Relaxed structures from a DFT study of gaseous Ta(NMe2)3; name: tris(dimethylamido)tantalum

They can include metastable forms and fragments. An ion may have rearranged or come apart. Learned potentials proposed many of the starting structures.

The neutral form of Ta(NMe2)3 (6 C, 18 H, 3 N and 1 Ta atoms, singlet), relaxed in ωB97X-D3(BJ):
28
pbc="F F F"
Ta 0 0 -0.001
C 0.485 2.773 1.057
N 0.895 1.74 0.126
C 2.028 2.11 -0.7
H -0.345 2.419 1.689
H 1.313 3.049 1.737
H 0.153 3.688 0.529
H 1.811 3.019 -1.291
H 2.264 1.308 -1.417
H 2.931 2.305 -0.088
C -2.753 0.91 0.799
N -1.839 -0.205 0.646
C -2.41 -1.486 1.016
H -2.283 1.847 0.46
H -3.063 1.041 1.854
H -3.664 0.766 0.188
H -3.273 -1.747 0.373
H -1.658 -2.286 0.926
H -2.752 -1.482 2.067
C 2.39 -1.617 -0.853
N 0.944 -1.535 -0.774
C 0.26 -2.691 -1.32
H 2.737 -1.672 -1.902
H 2.768 -2.507 -0.317
H 2.854 -0.736 -0.382
H -0.832 -2.552 -1.276
H 0.523 -2.846 -2.383
H 0.514 -3.614 -0.764

The cation of Ta(NMe2)3 (6 C, 18 H, 3 N and 1 Ta atoms, charge +1, doublet), relaxed in ωB97X-D3(BJ):
28
pbc="F F F"
Ta 0.089 -0.063 0.227
C 0.454 2.613 0.993
N 1.028 1.614 0.086
C 2.141 2.111 -0.713
H -0.339 2.164 1.62
H 1.224 2.993 1.684
H 0.016 3.457 0.436
H 1.825 2.996 -1.29
H 2.479 1.346 -1.426
H 2.987 2.398 -0.068
C -2.785 0.994 0.889
N -1.775 -0.042 0.715
C -2.273 -1.403 0.941
H -2.377 1.981 0.633
H -3.146 1.015 1.93
H -3.643 0.799 0.225
H -3.05 -1.673 0.207
H -1.452 -2.139 0.862
H -2.685 -1.498 1.958
C 2.242 -1.511 -0.846
N 0.784 -1.598 -0.708
C 0.203 -2.79 -1.312
H 2.541 -1.438 -1.905
H 2.724 -2.391 -0.392
H 2.634 -0.625 -0.313
H -0.893 -2.764 -1.245
H 0.477 -2.844 -2.378
H 0.57 -3.7 -0.809

The anion of Ta(NMe2)3 (6 C, 18 H, 3 N and 1 Ta atoms, charge -1, doublet), relaxed in ωB97X-D3(BJ):
28
pbc="F F F"
Ta -0.154 0.515 -0.328
C 2.13 0.217 -2.07
N 0.714 -0.086 -2.043
C 0.27 -0.805 -3.202
H 2.752 -0.705 -2.085
H 2.414 0.797 -1.172
H 2.415 0.835 -2.947
H -0.804 -1.03 -3.115
H 0.423 -0.225 -4.14
H 0.809 -1.772 -3.327
C -2.067 1.316 1.712
N -2.017 0.657 0.424
C -3.301 0.189 -0.013
H -1.063 1.682 1.994
H -2.74 2.199 1.711
H -2.411 0.629 2.517
H -3.204 -0.324 -0.983
H -3.752 -0.533 0.706
H -4.031 1.02 -0.138
C 1.951 0.599 1.947
N 1.018 -0.2 1.195
C 1.006 -1.574 1.63
H 1.715 0.618 3.037
H 2.999 0.229 1.858
H 1.929 1.64 1.582
H 0.281 -2.147 1.029
H 2.001 -2.065 1.519
H 0.717 -1.679 2.701
